Relaxed point defects in Zr8O15 (Pmm2)

Each is one defect in a periodic cell, named by the atoms that it adds and removes. Nearby atoms may have rearranged, and its site needn't be the most stable one. Unless it was free, the lattice is the bulk crystal's, which may come from another functional.

One Zr vacancy (O60Zr31), relaxed in r2SCAN:
91
Lattice="7.1258 -7.2496 0 -14.2515 0 0 0 0 -10.4356" pbc="T T T"
Zr 0 0 -10.297
O 0 -5.478 -9.431
O -3.666 -5.442 -9.403
O 3.666 -5.442 -9.403
O -7.126 -5.336 -9.366
O 0 -1.914 -9.366
O -10.792 -1.808 -9.403
O -7.126 -1.771 -9.431
O -3.46 -1.808 -9.403
O -1.812 -3.71 -8.939
O 1.812 -3.71 -8.939
O -8.937 -3.539 -8.939
O -5.314 -3.539 -8.939
O -8.997 0 -8.813
O -5.255 0 -8.813
O -12.676 0 -8.589
O -1.576 0 -8.589
Zr -8.852 -5.302 -7.895
Zr -5.4 -5.302 -7.895
Zr -1.726 -1.948 -7.895
Zr 1.726 -1.948 -7.895
Zr -1.828 -5.476 -7.799
Zr 1.828 -5.476 -7.799
Zr -8.954 -1.773 -7.799
Zr -5.297 -1.773 -7.799
O 0 -5.791 -6.899
O -7.126 -1.459 -6.899
O -3.704 -5.791 -6.747
O 3.704 -5.791 -6.747
O -7.126 -5.325 -6.75
O 0 -1.925 -6.75
O -10.83 -1.459 -6.747
O -3.421 -1.459 -6.747
O -1.843 -3.716 -6.346
O 1.843 -3.716 -6.346
O -8.969 -3.534 -6.346
O -5.282 -3.534 -6.346
Zr -7.126 0 -5.262
Zr -3.563 -3.625 -5.167
Zr 3.563 -3.625 -5.167
Zr -7.126 -3.859 -5.106
Zr 0 -3.391 -5.106
Zr -10.472 0 -5.129
Zr -3.78 0 -5.129
O 0 -5.329 -4.265
O -7.126 -1.92 -4.265
O -3.394 -5.389 -4.205
O 3.394 -5.389 -4.205
O -10.52 -1.861 -4.205
O -3.732 -1.861 -4.205
O -7.126 -5.47 -3.97
O 0 -1.78 -3.97
O -8.924 -3.729 -3.702
O -5.327 -3.729 -3.702
O -1.799 -3.521 -3.702
O 1.799 -3.521 -3.702
O -8.849 0 -3.678
O -5.403 0 -3.678
O -12.15 0 -3.576
O -2.101 0 -3.576
Zr -1.783 -5.363 -2.675
Zr 1.783 -5.363 -2.675
Zr -8.908 -1.886 -2.675
Zr -5.343 -1.886 -2.675
Zr -5.414 -5.516 -2.598
Zr 5.414 -5.516 -2.598
Zr -12.539 -1.734 -2.598
Zr -1.712 -1.734 -2.598
O -3.542 -5.408 -1.582
O 0 -5.438 -1.614
O 3.542 -5.408 -1.582
O -10.667 -1.842 -1.582
O -7.126 -1.812 -1.614
O -3.584 -1.842 -1.582
O -7.126 -5.536 -1.447
O 0 -1.713 -1.447
O -8.881 -3.629 -1.107
O -5.37 -3.629 -1.107
O -1.755 -3.621 -1.107
O 1.755 -3.621 -1.107
O -8.902 0 -1.047
O -5.35 0 -1.047
O -12.455 0 -0.918
O -1.797 0 -0.918
Zr -3.563 -3.625 -0.07
Zr 3.563 -3.625 -0.07
Zr 0 -3.7 -0.035
Zr -7.126 -3.55 -0.035
Zr -10.637 0 0.001
Zr -7.126 0 -0.041
Zr -3.615 0 0.001
